Relaxed structures from a DFT study of the reaction O-SiMe3* + H2O2 → O-SiMe2(OMe)* + H2O (oxidant's insertion; following O-H* + SiMe3(NMe2) → O-SiMe3* + HNMe2; the grafted Si is bonded to one O of the surface) on α-cristobalite SiO2(101) with 4.9 single silanols per nm²

They can include metastable forms and reference structures, such as a clean host or a free molecule. Learned potentials proposed many of the starting structures, and made any amorphous part.

A slab (C3H24O65Si33), relaxed in r2SCAN+rVV10 with the first 40 atoms held:
125
Lattice="12.8567 0 0 -2.0524 12.6918 0 0 0 25" pbc="T T F"
H 7.08 2.814 6
H 3.353 5.987 6
H -0.375 9.16 6
H 8.755 12.333 6
H 1.73 0.184 6.474
H 10.859 3.357 6.474
H 7.132 6.53 6.474
H 3.405 9.703 6.474
O 5.86 1.102 7.332
O 2.133 4.275 7.332
O 11.262 7.448 7.332
O 7.535 10.621 7.332
Si 6.589 2.542 7.355
Si 2.862 5.715 7.355
Si -0.866 8.888 7.355
Si 8.264 12.061 7.355
Si 2.254 0.294 7.843
O 9.266 0.518 7.774
Si 11.383 3.467 7.843
O 5.539 3.691 7.774
Si 7.656 6.64 7.843
O 1.812 6.864 7.774
Si 3.929 9.813 7.843
O 10.942 10.037 7.774
O 0 2.816 7.898
O 9.129 5.989 7.898
O 5.402 9.162 7.898
O 1.675 12.335 7.898
Si 5.232 0.017 8.345
O 2.383 1.84 8.29
Si 1.505 3.19 8.345
O 11.512 5.013 8.29
Si 10.634 6.363 8.345
O 7.785 8.186 8.29
Si 6.907 9.536 8.345
O 4.058 11.358 8.29
O 7.806 2.577 8.414
O 4.078 5.75 8.414
O 0.351 8.923 8.414
O 9.48 12.096 8.414
Si 10.774 11.237 8.846
Si 9.109 1.72 8.851
O 10.409 2.678 8.863
Si 5.378 4.891 8.852
O 6.679 5.848 8.863
Si 1.648 8.064 8.853
O 2.952 9.019 8.865
O -0.774 12.186 8.867
O 5.257 0.649 9.828
O 1.548 3.824 9.829
O 10.68 7.013 9.818
O 6.902 10.162 9.837
O 5.196 4.306 10.347
O 10.511 10.659 10.329
O 8.952 1.148 10.353
O 1.444 7.49 10.35
O 0.163 2.105 11.238
O 9.234 5.324 11.199
Si 4.631 0.392 11.29
Si 0.909 3.542 11.277
Si 10.017 6.739 11.256
O 5.513 8.523 11.341
Si 6.301 9.937 11.318
O 1.825 11.649 11.274
O 3.593 1.579 11.645
O -0.136 4.722 11.631
O 8.994 7.93 11.613
O 5.312 11.149 11.711
Si 11.081 10.812 11.832
Si 9.46 1.366 11.877
Si 5.701 4.51 11.873
Si 1.949 7.657 11.88
O -0.302 10.159 11.894
O 10.928 0.741 12.12
O 7.178 3.898 12.093
O 3.421 7.033 12.064
O 9.586 2.935 12.246
Si 8.719 4.291 12.342
O 5.81 6.073 12.254
O 2.058 9.214 12.307
Si 1.198 10.578 12.311
O -1.618 12.363 12.256
O 5.805 0.449 12.396
Si 12.484 1.067 12.369
O 2.064 3.569 12.411
O 11.18 6.734 12.382
Si 4.948 7.433 12.403
O 7.506 9.947 12.398
O 8.411 0.62 12.842
Si 3.395 2.722 12.778
O 4.671 3.712 12.834
Si -0.364 5.868 12.752
O 0.913 6.857 12.836
Si 8.798 9.053 12.766
O 10.095 10.023 12.841
Si 5.086 12.314 12.817
O -0.129 1.731 13.84
O 8.919 4.997 13.802
O 1.205 11.256 13.769
O 5.018 8.01 13.915
H 0.792 1.735 14.137
O 3.071 2.053 14.225
H 9.817 4.952 14.158
O -0.717 5.175 14.185
H 5.868 8.321 14.245
O 8.497 8.335 14.192
H 8.684 7.391 14.252
O 4.859 11.691 14.289
H -0.328 4.312 14.36
H 3.663 1.36 14.565
H 4.076 12.031 14.754
H 3.251 9.574 15.314
Si 1.465 11.264 15.371
O 2.468 12.604 15.531
H 1.702 8.863 15.766
C 2.347 9.734 15.906
H -0.564 12.535 15.949
H -0.849 10.798 16.026
C -0.125 11.583 16.258
H 5.605 1.202 16.694
C 4.849 0.43 16.826
H 2.627 9.765 16.962
H 3.967 0.87 17.297
H 0.001 11.602 17.342
H 3.2 12.338 17.471

A slab (C3H24O65Si33), relaxed in r2SCAN+rVV10 with the first 40 atoms held:
125
Lattice="12.8567 0 0 -2.0524 12.6918 0 0 0 25" pbc="T T F"
H 7.08 2.814 6
H 3.353 5.987 6
H -0.375 9.16 6
H 8.755 12.333 6
H 1.73 0.184 6.474
H 10.859 3.357 6.474
H 7.132 6.53 6.474
H 3.405 9.703 6.474
O 5.86 1.102 7.332
O 2.133 4.275 7.332
O 11.262 7.448 7.332
O 7.535 10.621 7.332
Si 6.589 2.542 7.355
Si 2.862 5.715 7.355
Si -0.866 8.888 7.355
Si 8.264 12.061 7.355
Si 2.254 0.294 7.843
O 9.266 0.518 7.774
Si 11.383 3.467 7.843
O 5.539 3.691 7.774
Si 7.656 6.64 7.843
O 1.812 6.864 7.774
Si 3.929 9.813 7.843
O 10.942 10.037 7.774
O 0 2.816 7.898
O 9.129 5.989 7.898
O 5.402 9.162 7.898
O 1.675 12.335 7.898
Si 5.232 0.017 8.345
O 2.383 1.84 8.29
Si 1.505 3.19 8.345
O 11.512 5.013 8.29
Si 10.634 6.363 8.345
O 7.785 8.186 8.29
Si 6.907 9.536 8.345
O 4.058 11.358 8.29
O 7.806 2.577 8.414
O 4.078 5.75 8.414
O 0.351 8.923 8.414
O 9.48 12.096 8.414
Si 10.773 11.238 8.847
Si 9.108 1.72 8.852
O 10.409 2.676 8.864
Si 5.379 4.894 8.852
O 6.681 5.849 8.863
Si 1.649 8.065 8.854
O 2.953 9.02 8.864
O -0.774 12.185 8.867
O 5.246 0.607 9.85
O 1.538 3.822 9.829
O 10.676 7.014 9.818
O 6.932 10.181 9.822
O 10.506 10.664 10.332
O 8.93 1.155 10.352
O 5.202 4.328 10.355
O 1.456 7.496 10.355
O 0.153 2.099 11.239
O 9.241 5.319 11.204
O 5.484 8.52 11.238
Si 4.628 0.382 11.324
Si 0.891 3.54 11.275
Si 10.013 6.74 11.255
Si 6.278 9.933 11.271
O 1.771 11.67 11.363
O -0.161 4.715 11.626
O 8.979 7.927 11.602
O 5.272 11.142 11.627
O 3.63 1.612 11.652
Si 11.049 10.812 11.844
Si 9.432 1.362 11.879
Si 5.699 4.544 11.883
Si 1.938 7.67 11.891
O -0.342 10.152 11.936
O 10.903 0.736 12.096
O 7.171 3.929 12.116
O 3.422 7.078 12.104
O 9.559 2.926 12.263
O 5.813 6.11 12.262
O 2.022 9.221 12.337
O -1.652 12.362 12.283
O 5.8 0.405 12.437
Si 12.453 1.07 12.369
O 2.051 3.58 12.402
Si 8.719 4.299 12.357
O 11.178 6.75 12.379
Si 4.959 7.476 12.366
O 7.449 9.926 12.386
Si 1.149 10.584 12.391
Si -0.377 5.864 12.749
O 8.386 0.601 12.837
Si 3.394 2.757 12.772
O 4.653 3.767 12.84
O 0.915 6.833 12.828
Si 8.752 9.046 12.752
O 10.038 10.027 12.838
Si 5.092 12.26 12.794
O -0.197 1.753 13.834
O 8.938 5.014 13.808
O 5.129 8.165 13.835
O 1.158 11.204 13.875
H 0.684 1.667 14.22
O 3.073 2.091 14.223
H 9.835 4.956 14.166
O -0.744 5.175 14.179
H 6.029 8.191 14.187
O 8.415 8.317 14.167
O 4.973 11.564 14.247
H 8.707 7.403 14.271
H 4.776 10.623 14.275
H -0.359 4.313 14.366
H 3.678 1.417 14.544
H -1.026 9.084 14.619
H 0.542 8.346 14.95
C -0.167 9.101 15.296
H 3.055 9.489 15.296
H -1.461 12.126 15.314
Si 0.598 10.789 15.384
H 1.934 0.388 15.97
C -0.58 12.09 15.96
H -0.518 8.797 16.285
C 2.937 9.881 16.313
O 1.874 10.819 16.404
H 3.862 10.379 16.602
H 2.76 9.037 16.984
H -0.921 11.874 16.975
